Relaxed structures from a DFT study of these cases:
- MoF6 adsorbed on a full inhibitor layer of ethanol (bound by EtOH + OH* → C2H5O* + H2O; 5.4 per nm²) on amorphous Al2O3 with 7.2 OH per nm²
- the reaction [C2H5O]* + MoF6 → F* + [C2H5O]MoF5 at a full inhibitor layer of ethanol (bound by EtOH + OH* → C2H5O* + H2O; 5.4 per nm²) on amorphous Al2O3 with 7.2 OH per nm²
- the reaction O-H* + MoF6 → O-MoF5* + HF at a full inhibitor layer of ethanol (bound by EtOH + OH* → C2H5O* + H2O; 5.4 per nm²) on amorphous Al2O3 with 7.2 OH per nm²
- the reaction MoF6 → MoF5* + F* at a full inhibitor layer of ethanol (bound by EtOH + OH* → C2H5O* + H2O; 5.4 per nm²) on amorphous Al2O3 with 7.2 OH per nm²
- MoF6 adsorbed on a full inhibitor layer of ethanol (bound by EtOH + OH* → C2H5O* + H2O; 5.4 per nm²), less one molecule per cell, on amorphous Al2O3 with 7.2 OH per nm²
- the reaction [C2H5O]* + MoF6 → F* + [C2H5O]MoF5 at a full inhibitor layer of ethanol (bound by EtOH + OH* → C2H5O* + H2O; 5.4 per nm²), less one molecule per cell, on amorphous Al2O3 with 7.2 OH per nm²
- the reaction O-H* + MoF6 → O-MoF5* + HF at a full inhibitor layer of ethanol (bound by EtOH + OH* → C2H5O* + H2O; 5.4 per nm²), less one molecule per cell, on amorphous Al2O3 with 7.2 OH per nm²
- the reaction MoF6 → MoF5* + F* at a full inhibitor layer of ethanol (bound by EtOH + OH* → C2H5O* + H2O; 5.4 per nm²), less one molecule per cell, on amorphous Al2O3 with 7.2 OH per nm²

They can include metastable forms and reference structures, such as a clean host or a free molecule. Learned potentials proposed many of the starting structures, and made any amorphous part.

A slab (Al36C10H34O61), relaxed in r2SCAN+rVV10 with the first 52 atoms held:
141
Lattice="10.3634 0 0 -0.0736 10.699 0 0 0 27.5" pbc="T T F"
H 0.559 4.656 6
H 9.607 0.713 6.199
H 5.632 10.403 6.731
O 0.467 5.129 6.829
O 9.748 10.666 6.761
H 9.216 6.821 7.071
O 5.081 10.394 7.52
H 5.85 3.325 7.611
H 1.074 0.032 7.696
O 8.667 6.339 7.703
O 9.895 2.857 7.856
O 7.309 9.059 7.923
O 7.394 1.112 8.008
O 5.21 2.731 8.013
O 2.407 3.369 8.13
Al 9.449 4.684 8.081
Al 1.776 5.05 8.104
O 2.843 6.349 8.106
Al 8.641 10.293 8.097
O 1.708 0.529 8.281
Al 1.059 2.227 8.485
Al 5.694 1.061 8.626
O 7.882 4.029 8.639
O 9.609 8.793 8.656
Al 8.473 2.212 8.85
Al 5.698 9.097 8.78
Al 8.071 7.672 8.858
O 3.776 9.044 9.201
Al 3.864 3.176 9.336
O 0.419 4.942 9.326
O 9.387 0.712 9.424
Al 3.141 7.388 9.432
O 4.031 1.361 9.509
O 6.329 7.542 9.528
Al 2.936 10.63 9.5
O 5.972 10.427 9.972
Al 6.879 4.149 10.114
O 0.801 2.328 10.245
O 5.134 4.168 10.174
Al 10.305 8.272 10.16
O 1.593 7.613 10.329
O 9.011 7.104 10.36
O 7.605 2.534 10.503
O 2.728 4.054 10.619
Al 0.226 0.58 10.739
O 4.096 6.629 10.674
Al 0.954 4.024 10.781
O 1.936 10.629 10.955
O 7.274 5.504 11.122
Al 5.875 6.843 11.183
O 9.971 9.604 11.252
Al 4.009 4.947 11.604
Al 5.875 10.12 11.637
Al 8.893 5.925 11.704
O 10.084 4.573 11.961
Al 8.002 1.818 12.096
Al 2.003 7.275 12.084
O 9.716 1.297 12.202
O 6.362 8.455 12.192
O 4.381 10.567 12.487
O 6.866 0.548 12.594
O 2.486 5.64 12.592
O 5.237 5.969 12.618
O 0.307 7.451 12.695
Al 2.551 10.421 12.692
O 4.495 3.587 12.766
Al 10.111 9.156 12.904
O 2.754 8.546 13.053
O 7.579 3.118 13.17
O 2.286 1.484 13.303
O 8.649 5.947 13.513
O 0.902 10.259 13.528
Al 0.364 1.246 13.725
Al 3.511 2.568 13.777
Al 5.999 3.367 13.799
Al 9.733 4.372 13.852
Al 7.079 8.53 13.865
O 8.825 8.625 13.943
Al 5.378 0.261 14.015
O 0.136 2.882 14.341
Al 2.279 5.417 14.33
Al 5.141 6.176 14.317
O 5.053 1.929 14.493
Al 9.971 7.069 14.465
O 0.584 5.535 14.597
O 6.504 7.166 14.793
O 6.598 9.988 14.801
O 2.903 3.834 14.921
O 6.028 4.746 14.93
O 3.51 6.619 14.866
Al 2.836 8.377 14.918
O 3.839 10.055 14.868
O 9.431 0.808 14.975
Al 7.655 5.656 15.091
O 0.999 8.075 15.203
O 8.628 4.191 15.354
Al 9.208 2.52 15.713
Al 8.006 10.671 15.699
H 3.724 10.239 15.813
O 8.856 6.795 15.942
H 0.938 8.182 16.164
O 7.561 1.628 16.252
C 2.647 3.392 16.3
H 8.529 7.651 16.299
H 3.191 2.45 16.425
H 1.581 3.191 16.399
O 2.948 8.567 16.696
O 8.402 9.426 16.845
H 5.047 0.868 17
H 6.282 3.021 17.037
H 4.981 8.799 17.069
H 4.217 4.601 17.151
H 2.618 5.369 17.185
H -0.009 10.042 17.228
O 10.005 2.557 17.265
C 3.149 4.418 17.284
C 6.779 2.097 17.351
H 4.318 7.214 17.446
C 4.086 8.291 17.472
H 0.32 4.474 17.667
C 9.52 9.526 17.724
C 5.765 1.069 17.798
H 9.853 8.506 17.962
H 6.251 0.13 18.075
C 10.042 3.688 18.097
H 7.459 2.341 18.175
H 9.047 4.153 18.188
H 2.977 4.053 18.298
H 5.212 1.434 18.665
H 8.977 0.596 18.772
C 3.864 8.722 18.908
H 3.641 9.791 18.954
C 9.161 10.259 18.999
H 3.015 8.185 19.336
H 1.155 2.81 19.398
C 0.186 3.308 19.476
H 4.747 8.525 19.52
H 8.318 9.773 19.495
H 10.012 10.272 19.685
H 9.862 2.611 19.96
H 0.293 4.189 20.113

A slab (Al36C10F6H34MoO61), relaxed in r2SCAN+rVV10 with the first 52 atoms held:
148
Lattice="10.3634 0 0 -0.0736 10.699 0 0 0 27.5" pbc="T T F"
H 0.559 4.656 6
H 9.607 0.713 6.199
H 5.632 10.403 6.731
O 0.467 5.129 6.829
O 9.748 10.666 6.761
H 9.216 6.821 7.071
O 5.081 10.394 7.52
H 5.85 3.325 7.611
H 1.074 0.032 7.696
O 8.667 6.339 7.703
O 9.895 2.857 7.856
O 7.309 9.059 7.923
O 7.394 1.112 8.008
O 5.21 2.731 8.013
O 2.407 3.369 8.13
Al 9.449 4.684 8.081
Al 1.776 5.05 8.104
O 2.843 6.349 8.106
Al 8.641 10.293 8.097
O 1.708 0.529 8.281
Al 1.059 2.227 8.485
Al 5.694 1.061 8.626
O 7.882 4.029 8.639
O 9.609 8.793 8.656
Al 8.473 2.212 8.85
Al 5.698 9.097 8.78
Al 8.071 7.672 8.858
O 3.776 9.044 9.201
Al 3.864 3.176 9.336
O 0.419 4.942 9.326
O 9.387 0.712 9.424
Al 3.141 7.388 9.432
O 4.031 1.361 9.509
O 6.329 7.542 9.528
Al 2.936 10.63 9.5
O 5.972 10.427 9.972
Al 6.879 4.149 10.114
O 0.801 2.328 10.245
O 5.134 4.168 10.174
Al 10.305 8.272 10.16
O 1.593 7.613 10.329
O 9.011 7.104 10.36
O 7.605 2.534 10.503
O 2.728 4.054 10.619
Al 0.226 0.58 10.739
O 4.096 6.629 10.674
Al 0.954 4.024 10.781
O 1.936 10.629 10.955
O 7.274 5.504 11.122
Al 5.875 6.843 11.183
O 9.971 9.604 11.252
Al 4.009 4.947 11.604
Al 5.902 10.109 11.637
Al 8.89 5.93 11.727
O 10.074 4.571 11.962
Al 8.016 1.83 12.095
Al 2.015 7.281 12.074
O 9.722 1.308 12.177
O 6.388 8.431 12.202
O 4.383 10.544 12.461
O 6.869 0.567 12.585
O 2.477 5.641 12.582
O 5.243 5.972 12.621
O 4.5 3.574 12.74
O 0.328 7.483 12.694
Al 2.548 10.415 12.679
Al 10.104 9.173 12.915
O 2.781 8.547 13.035
O 7.625 3.116 13.213
O 2.275 1.494 13.279
O 8.697 5.999 13.548
O 0.904 10.274 13.523
Al 0.367 1.272 13.686
Al 3.507 2.57 13.755
Al 6.001 3.325 13.77
Al 9.649 4.41 13.885
Al 7.092 8.418 13.878
Al 5.35 0.231 13.987
O 8.844 8.619 14.014
O 0.076 2.896 14.334
Al 2.273 5.415 14.317
Al 5.176 6.123 14.324
Al 10.001 7.058 14.419
O 5.037 1.897 14.452
O 0.581 5.533 14.623
O 6.559 9.918 14.733
O 3.534 6.591 14.837
O 9.375 0.791 14.856
O 2.862 3.817 14.89
O 5.934 4.64 14.933
O 6.562 7.077 14.879
Al 2.893 8.348 14.888
O 3.827 10.051 14.86
O 1.066 8.08 15.159
O 8.646 4.207 15.472
Al 7.416 5.478 15.618
Al 7.944 10.696 15.557
Al 9.187 2.471 15.673
H 3.776 10.204 15.816
H 0.999 8.188 16.116
O 7.493 1.615 16.17
C 2.497 3.377 16.244
O 9.073 7.036 16.237
H 2.641 2.292 16.275
H 8.537 7.863 16.257
H 1.433 3.56 16.371
O 3.09 8.494 16.682
H 4.849 1.284 16.835
F 8.295 9.572 16.757
H 5.151 8.618 16.95
H 4.408 3.935 17.087
O 10.029 2.177 17.188
F 6.958 5.633 17.228
H 4.469 7.018 17.156
C 3.343 4.082 17.271
H 3.14 5.155 17.273
C 4.27 8.081 17.343
C 6.821 1.941 17.398
H 6.567 3.004 17.365
F 0.727 6.042 17.416
H 5.841 0.027 17.625
C 5.588 1.091 17.614
H 1.811 9.868 17.778
O 0.227 8.658 17.949
H 0.218 10.69 17.945
H 7.524 1.786 18.222
H 0.27 3.874 18.192
Mo 9.791 7.073 18.214
C 9.897 3.06 18.269
H 8.914 3.545 18.255
H 3.094 3.698 18.263
C 0.859 9.883 18.322
H 5.141 1.335 18.58
F 8.183 7.844 18.614
C 4.166 8.301 18.837
F 9.054 5.561 18.934
H 4 9.357 19.069
H 3.334 7.723 19.247
H 5.085 7.979 19.33
C 10.088 2.371 19.604
H 9.401 1.527 19.712
H 0.745 1.997 19.697
C 1.071 9.938 19.819
F 0.275 7.101 19.863
H 1.685 0.159 20.039
H 1.667 9.099 20.166
H 9.908 3.073 20.422
H 0.124 9.958 20.358

A slab (Al36C10H34O61), relaxed in r2SCAN+rVV10 with the first 52 atoms held:
141
Lattice="10.3634 0 0 -0.0736 10.699 0 0 0 27.5" pbc="T T F"
H 0.559 4.656 6
H 9.607 0.713 6.199
H 5.632 10.403 6.731
O 0.467 5.129 6.829
O 9.748 10.666 6.761
H 9.216 6.821 7.071
O 5.081 10.394 7.52
H 5.85 3.325 7.611
H 1.074 0.032 7.696
O 8.667 6.339 7.703
O 9.895 2.857 7.856
O 7.309 9.059 7.923
O 7.394 1.112 8.008
O 5.21 2.731 8.013
O 2.407 3.369 8.13
Al 9.449 4.684 8.081
Al 1.776 5.05 8.104
O 2.843 6.349 8.106
Al 8.641 10.293 8.097
O 1.708 0.529 8.281
Al 1.059 2.227 8.485
Al 5.694 1.061 8.626
O 7.882 4.029 8.639
O 9.609 8.793 8.656
Al 8.473 2.212 8.85
Al 5.698 9.097 8.78
Al 8.071 7.672 8.858
O 3.776 9.044 9.201
Al 3.864 3.176 9.336
O 0.419 4.942 9.326
O 9.387 0.712 9.424
Al 3.141 7.388 9.432
O 4.031 1.361 9.509
O 6.329 7.542 9.528
Al 2.936 10.63 9.5
O 5.972 10.427 9.972
Al 6.879 4.149 10.114
O 0.801 2.328 10.245
O 5.134 4.168 10.174
Al 10.305 8.272 10.16
O 1.593 7.613 10.329
O 9.011 7.104 10.36
O 7.605 2.534 10.503
O 2.728 4.054 10.619
Al 0.226 0.58 10.739
O 4.096 6.629 10.674
Al 0.954 4.024 10.781
O 1.936 10.629 10.955
O 7.274 5.504 11.122
Al 5.875 6.843 11.183
O 9.971 9.604 11.252
Al 4.009 4.947 11.604
Al 5.876 10.121 11.637
Al 8.896 5.926 11.703
O 10.082 4.57 11.96
Al 8.004 1.818 12.095
Al 2.004 7.271 12.084
O 9.718 1.297 12.203
O 6.362 8.455 12.193
O 4.381 10.57 12.485
O 6.87 0.548 12.591
O 2.491 5.639 12.598
O 5.23 5.978 12.625
O 0.302 7.437 12.683
Al 2.552 10.418 12.684
O 4.505 3.586 12.757
Al 10.119 9.146 12.903
O 2.753 8.544 13.054
O 7.59 3.119 13.172
O 2.29 1.478 13.297
O 8.643 5.941 13.513
O 0.905 10.257 13.527
Al 0.37 1.245 13.722
Al 3.523 2.558 13.76
Al 6.006 3.366 13.796
Al 9.723 4.365 13.848
Al 7.082 8.527 13.866
O 8.83 8.616 13.941
Al 5.384 0.252 14.018
O 0.133 2.88 14.339
Al 2.276 5.406 14.334
Al 5.131 6.18 14.327
O 5.063 1.926 14.481
Al 9.963 7.058 14.461
O 0.581 5.532 14.594
O 6.501 7.166 14.797
O 6.62 9.99 14.798
O 2.894 3.814 14.901
O 6.024 4.745 14.928
O 3.493 6.616 14.896
Al 2.843 8.39 14.922
O 3.892 10.03 14.873
O 9.449 0.803 14.985
Al 7.649 5.652 15.091
O 0.987 8.077 15.183
O 8.625 4.186 15.357
Al 9.214 2.518 15.719
Al 8.019 10.668 15.698
H 3.895 10.093 15.848
O 8.851 6.787 15.942
H 0.787 8.49 16.032
H 2.908 2.24 16.246
C 2.578 3.286 16.237
O 7.574 1.619 16.261
H 8.527 7.642 16.301
H 1.498 3.286 16.356
O 3.028 8.724 16.669
O 8.43 9.421 16.841
H 4.98 1.031 16.939
H 6.392 3.05 17.116
H 4.371 4.081 17.127
O 10.007 2.559 17.275
C 3.293 4.083 17.294
H 2.944 5.117 17.306
H 0 10.066 17.27
C 6.811 2.073 17.38
C 5.713 1.099 17.744
H 0.347 4.459 17.719
H 1.909 7.282 17.65
C 9.526 9.523 17.739
C 2.824 7.891 17.773
H 6.12 0.103 17.939
H 3.658 7.179 17.871
H 9.871 8.505 17.97
C 10.032 3.684 18.116
H 7.493 2.218 18.225
H 9.044 4.17 18.166
H 3.083 3.65 18.273
H 5.194 1.433 18.644
H 8.955 0.574 18.8
C 2.715 8.716 19.041
H 1.891 9.428 18.961
C 9.135 10.234 19.018
H 3.635 9.282 19.198
H 1.077 2.781 19.474
C 0.11 3.288 19.512
H 8.279 9.738 19.48
H 9.963 10.238 19.73
H 2.544 8.08 19.913
H 9.757 2.597 19.962
H 0.199 4.164 20.159

A slab (Al36C10F6H34MoO61), relaxed in r2SCAN+rVV10 with the first 52 atoms held:
148
Lattice="10.3634 0 0 -0.0736 10.699 0 0 0 27.5" pbc="T T F"
H 0.559 4.656 6
H 9.607 0.713 6.199
H 5.632 10.403 6.731
O 0.467 5.129 6.829
O 9.748 10.666 6.761
H 9.216 6.821 7.071
O 5.081 10.394 7.52
H 5.85 3.325 7.611
H 1.074 0.032 7.696
O 8.667 6.339 7.703
O 9.895 2.857 7.856
O 7.309 9.059 7.923
O 7.394 1.112 8.008
O 5.21 2.731 8.013
O 2.407 3.369 8.13
Al 9.449 4.684 8.081
Al 1.776 5.05 8.104
O 2.843 6.349 8.106
Al 8.641 10.293 8.097
O 1.708 0.529 8.281
Al 1.059 2.227 8.485
Al 5.694 1.061 8.626
O 7.882 4.029 8.639
O 9.609 8.793 8.656
Al 8.473 2.212 8.85
Al 5.698 9.097 8.78
Al 8.071 7.672 8.858
O 3.776 9.044 9.201
Al 3.864 3.176 9.336
O 0.419 4.942 9.326
O 9.387 0.712 9.424
Al 3.141 7.388 9.432
O 4.031 1.361 9.509
O 6.329 7.542 9.528
Al 2.936 10.63 9.5
O 5.972 10.427 9.972
Al 6.879 4.149 10.114
O 0.801 2.328 10.245
O 5.134 4.168 10.174
Al 10.305 8.272 10.16
O 1.593 7.613 10.329
O 9.011 7.104 10.36
O 7.605 2.534 10.503
O 2.728 4.054 10.619
Al 0.226 0.58 10.739
O 4.096 6.629 10.674
Al 0.954 4.024 10.781
O 1.936 10.629 10.955
O 7.274 5.504 11.122
Al 5.875 6.843 11.183
O 9.971 9.604 11.252
Al 4.009 4.947 11.604
Al 5.891 10.127 11.64
Al 8.885 5.926 11.718
O 10.066 4.567 11.954
Al 8.03 1.816 12.095
Al 2.033 7.275 12.077
O 9.738 1.287 12.214
O 6.384 8.459 12.193
O 4.405 10.57 12.498
O 6.896 0.543 12.605
O 2.498 5.642 12.604
O 5.228 5.965 12.605
O 4.516 3.549 12.716
O 0.319 7.46 12.662
Al 2.573 10.416 12.682
Al 10.131 9.172 12.901
O 2.776 8.548 13.05
O 7.641 3.124 13.18
O 2.307 1.474 13.313
O 0.932 10.252 13.529
O 8.647 5.951 13.556
Al 0.401 1.241 13.737
Al 6.019 3.338 13.739
Al 3.544 2.556 13.767
Al 9.684 4.353 13.849
Al 7.113 8.501 13.859
Al 5.422 0.232 14.04
O 8.864 8.625 13.965
O 0.129 2.876 14.344
Al 2.276 5.42 14.35
Al 5.143 6.157 14.304
Al 10.017 7.047 14.366
O 5.095 1.913 14.468
O 0.569 5.511 14.547
O 6.537 7.121 14.741
O 6.694 9.973 14.834
O 2.927 3.834 14.884
O 5.987 4.688 14.867
O 3.524 6.617 14.886
Al 2.88 8.376 14.929
O 3.958 10 14.89
O 9.5 0.773 15.01
Al 7.545 5.561 15.249
O 1.039 8.025 15.168
O 8.663 4.193 15.416
Al 8.083 10.651 15.733
Al 9.308 2.527 15.771
H 3.933 10.018 15.872
O 8.936 7.016 15.958
H 0.989 8.065 16.136
O 7.68 1.599 16.339
H 2.813 2.304 16.279
C 2.7 3.394 16.274
H 1.664 3.609 16.515
O 3.01 8.707 16.687
H 5.001 1.294 16.886
H 4.706 3.845 16.912
F 7.093 5.858 17.008
O 8.613 9.551 17.134
O 10.237 2.444 17.222
C 3.679 4.067 17.197
H 3.542 5.148 17.185
F 6.697 8.189 17.204
H 6.647 3.096 17.28
F 1.146 5.854 17.273
C 6.928 2.056 17.469
H 4.398 7.427 17.54
H 0.262 5.734 17.602
Mo 8.35 7.442 17.593
H 9.472 0.678 17.708
C 5.714 1.188 17.704
H 6 0.134 17.784
C 3.453 7.933 17.783
H 2.719 7.158 18.02
C 9.348 10.363 18.111
H 3.507 3.726 18.219
F 9.167 5.77 18.158
H 0.013 10.012 18.151
H 7.584 2.051 18.346
F 9.966 7.952 18.335
C 0.152 2.918 18.506
H 0.537 3.942 18.467
H 5.214 1.467 18.633
H 2.089 1.959 18.58
H 4.427 9.561 18.817
C 3.654 8.814 19
H 9.603 2.962 19.12
C 1.198 2.058 19.203
H 2.726 9.335 19.248
F 7.608 7.291 19.289
H 0.84 1.051 19.412
H 7.607 10.581 19.366
C 8.668 10.346 19.46
H 3.957 8.215 19.862
H 8.762 9.385 19.965
H 9.195 0.405 20.1
H 1.491 2.515 20.152

A slab (Al36C10F5H33MoO61), relaxed in r2SCAN+rVV10 with the first 52 atoms held:
146
Lattice="10.3634 0 0 -0.0736 10.699 0 0 0 27.5" pbc="T T F"
H 0.559 4.656 6
H 9.607 0.713 6.199
H 5.632 10.403 6.731
O 0.467 5.129 6.829
O 9.748 10.666 6.761
H 9.216 6.821 7.071
O 5.081 10.394 7.52
H 5.85 3.325 7.611
H 1.074 0.032 7.696
O 8.667 6.339 7.703
O 9.895 2.857 7.856
O 7.309 9.059 7.923
O 7.394 1.112 8.008
O 5.21 2.731 8.013
O 2.407 3.369 8.13
Al 9.449 4.684 8.081
Al 1.776 5.05 8.104
O 2.843 6.349 8.106
Al 8.641 10.293 8.097
O 1.708 0.529 8.281
Al 1.059 2.227 8.485
Al 5.694 1.061 8.626
O 7.882 4.029 8.639
O 9.609 8.793 8.656
Al 8.473 2.212 8.85
Al 5.698 9.097 8.78
Al 8.071 7.672 8.858
O 3.776 9.044 9.201
Al 3.864 3.176 9.336
O 0.419 4.942 9.326
O 9.387 0.712 9.424
Al 3.141 7.388 9.432
O 4.031 1.361 9.509
O 6.329 7.542 9.528
Al 2.936 10.63 9.5
O 5.972 10.427 9.972
Al 6.879 4.149 10.114
O 0.801 2.328 10.245
O 5.134 4.168 10.174
Al 10.305 8.272 10.16
O 1.593 7.613 10.329
O 9.011 7.104 10.36
O 7.605 2.534 10.503
O 2.728 4.054 10.619
Al 0.226 0.58 10.739
O 4.096 6.629 10.674
Al 0.954 4.024 10.781
O 1.936 10.629 10.955
O 7.274 5.504 11.122
Al 5.875 6.843 11.183
O 9.971 9.604 11.252
Al 4.009 4.947 11.604
Al 5.886 10.123 11.639
Al 8.885 5.934 11.724
O 10.078 4.586 11.964
Al 8.02 1.814 12.094
Al 2.025 7.273 12.083
O 9.732 1.298 12.193
O 6.383 8.456 12.188
O 4.401 10.572 12.499
O 6.893 0.534 12.603
O 2.49 5.636 12.605
O 5.226 5.967 12.607
O 4.515 3.558 12.726
O 0.322 7.46 12.683
Al 2.57 10.419 12.676
Al 10.134 9.17 12.904
O 2.773 8.549 13.051
O 7.619 3.115 13.177
O 2.304 1.48 13.292
O 0.927 10.265 13.527
O 8.661 5.97 13.563
Al 0.399 1.266 13.7
Al 3.547 2.547 13.758
Al 6.013 3.349 13.758
Al 9.703 4.388 13.86
Al 7.115 8.504 13.853
Al 5.434 0.233 14.037
O 8.865 8.634 13.975
O 0.132 2.898 14.317
Al 2.284 5.399 14.347
Al 5.142 6.161 14.306
Al 10.006 7.069 14.415
O 5.094 1.911 14.472
O 0.585 5.532 14.615
O 6.533 7.129 14.737
O 6.695 9.966 14.829
O 9.456 0.814 14.927
O 2.917 3.807 14.894
O 5.981 4.7 14.887
O 3.516 6.607 14.884
Al 2.885 8.377 14.922
O 3.975 9.99 14.892
O 1.04 8.049 15.182
Al 7.549 5.596 15.266
O 8.632 4.195 15.385
Al 9.238 2.519 15.702
Al 8.109 10.624 15.707
H 3.999 9.992 15.872
O 8.947 6.942 16.001
H 0.916 8.193 16.13
O 7.666 1.547 16.335
H 3.133 2.265 16.257
C 2.701 3.273 16.252
H 1.628 3.176 16.411
O 3.066 8.696 16.677
H 10.252 0.414 17.018
H 4.443 4.268 17.046
F 7.078 5.903 17.021
O 8.861 9.526 16.97
H 5.151 0.784 17.076
F 6.747 8.278 17.145
O 10.115 2.574 17.213
H 6.413 2.93 17.177
C 3.382 4.143 17.273
H 2.918 5.128 17.322
H 0.555 9.572 17.379
C 6.897 1.99 17.459
H 0.312 4.543 17.56
H 4.034 7.153 17.645
Mo 8.339 7.486 17.639
C 10.037 10.185 17.564
H 2.27 7.155 17.807
C 3.158 7.81 17.761
C 5.877 0.956 17.874
C 10.093 3.727 18.025
F 10.159 7.653 18.049
H 6.355 0.005 18.125
H 9.071 4.111 18.117
H 7.59 2.201 18.281
H 3.283 3.685 18.259
H 5.33 1.296 18.755
F 8.469 6.133 18.871
H 4.167 9.205 19.049
C 9.905 10.508 19.029
C 3.272 8.579 19.061
H 9.048 0.341 19.231
F 8.019 8.483 19.19
H 2.401 9.224 19.201
H 0.439 0.483 19.275
H 1.28 3.013 19.346
C 0.276 3.439 19.408
H 9.959 9.632 19.669
H 10.005 2.724 19.934
H 3.338 7.899 19.913
H 0.324 4.357 19.998

A slab (Al36C10H34O61), relaxed in r2SCAN+rVV10 with the first 52 atoms held:
141
Lattice="10.3634 0 0 -0.0736 10.699 0 0 0 27.5" pbc="T T F"
H 0.559 4.656 6
H 9.607 0.713 6.199
H 5.632 10.403 6.731
O 0.467 5.129 6.829
O 9.748 10.666 6.761
H 9.216 6.821 7.071
O 5.081 10.394 7.52
H 5.85 3.325 7.611
H 1.074 0.032 7.696
O 8.667 6.339 7.703
O 9.895 2.857 7.856
O 7.309 9.059 7.923
O 7.394 1.112 8.008
O 5.21 2.731 8.013
O 2.407 3.369 8.13
Al 9.449 4.684 8.081
Al 1.776 5.05 8.104
O 2.843 6.349 8.106
Al 8.641 10.293 8.097
O 1.708 0.529 8.281
Al 1.059 2.227 8.485
Al 5.694 1.061 8.626
O 7.882 4.029 8.639
O 9.609 8.793 8.656
Al 8.473 2.212 8.85
Al 5.698 9.097 8.78
Al 8.071 7.672 8.858
O 3.776 9.044 9.201
Al 3.864 3.176 9.336
O 0.419 4.942 9.326
O 9.387 0.712 9.424
Al 3.141 7.388 9.432
O 4.031 1.361 9.509
O 6.329 7.542 9.528
Al 2.936 10.63 9.5
O 5.972 10.427 9.972
Al 6.879 4.149 10.114
O 0.801 2.328 10.245
O 5.134 4.168 10.174
Al 10.305 8.272 10.16
O 1.593 7.613 10.329
O 9.011 7.104 10.36
O 7.605 2.534 10.503
O 2.728 4.054 10.619
Al 0.226 0.58 10.739
O 4.096 6.629 10.674
Al 0.954 4.024 10.781
O 1.936 10.629 10.955
O 7.274 5.504 11.122
Al 5.875 6.843 11.183
O 9.971 9.604 11.252
Al 4.009 4.947 11.604
Al 5.876 10.124 11.639
Al 8.896 5.922 11.705
O 10.082 4.567 11.962
Al 8.006 1.82 12.096
Al 2.001 7.281 12.081
O 9.721 1.303 12.2
O 6.361 8.454 12.192
O 4.379 10.564 12.492
O 6.869 0.553 12.591
O 2.486 5.648 12.582
O 5.233 5.974 12.623
O 0.298 7.444 12.684
Al 2.549 10.419 12.685
O 4.495 3.59 12.774
Al 10.11 9.153 12.905
O 2.755 8.545 13.057
O 7.592 3.126 13.17
O 2.294 1.477 13.307
O 8.643 5.933 13.519
O 0.903 10.259 13.52
Al 0.369 1.246 13.724
Al 3.517 2.561 13.784
Al 6.007 3.361 13.798
Al 9.721 4.352 13.855
Al 7.074 8.518 13.866
O 8.822 8.621 13.945
Al 5.372 0.247 14.025
Al 2.272 5.418 14.311
Al 5.14 6.167 14.325
O 0.145 2.878 14.355
O 5.062 1.922 14.492
Al 9.964 7.059 14.454
O 0.579 5.53 14.589
O 6.503 7.158 14.802
O 6.607 9.982 14.794
O 2.872 3.831 14.898
O 6.033 4.737 14.931
O 3.501 6.609 14.884
Al 2.85 8.379 14.925
O 3.873 10.031 14.892
O 9.445 0.802 14.966
Al 7.657 5.642 15.101
O 0.997 8.076 15.172
O 8.635 4.172 15.378
Al 8.03 10.649 15.675
Al 9.244 2.505 15.757
O 8.863 6.788 15.941
H 3.879 10.087 15.866
H 0.864 8.327 16.096
O 7.595 1.585 16.275
H 2.307 2.363 16.259
C 2.479 3.443 16.26
H 8.55 7.643 16.315
H 1.513 3.903 16.465
O 3.026 8.65 16.691
O 8.401 9.413 16.844
H 4.509 3.41 16.946
H 5.667 1.637 16.968
C 3.557 3.853 17.227
H 3.676 4.936 17.244
H 1.667 6.323 17.236
C 6.662 1.97 17.28
O 10.099 2.421 17.259
H 6.644 3.064 17.308
H 4.075 7.067 17.496
H 0.018 9.398 17.475
H 9.761 5.099 17.711
C 3.241 7.745 17.738
C 9.372 9.615 17.862
C 2.006 6.925 18.084
H 3.293 3.521 18.233
H 9.403 10.67 18.161
C 10.274 3.124 18.444
H 1.182 7.578 18.378
H 8.417 4.24 18.463
C 9.493 4.427 18.528
H 6.993 0.307 18.61
C 7.002 1.399 18.64
H 0.98 3.352 18.588
H 3.552 8.308 18.627
H 9.063 7.675 18.754
H 2.206 6.245 18.917
H 7.988 1.73 18.965
C 9.071 8.728 19.05
H 10 2.482 19.298
H 6.264 1.727 19.376
H 9.693 4.93 19.479
H 8.092 8.971 19.467
H 9.822 8.859 19.832
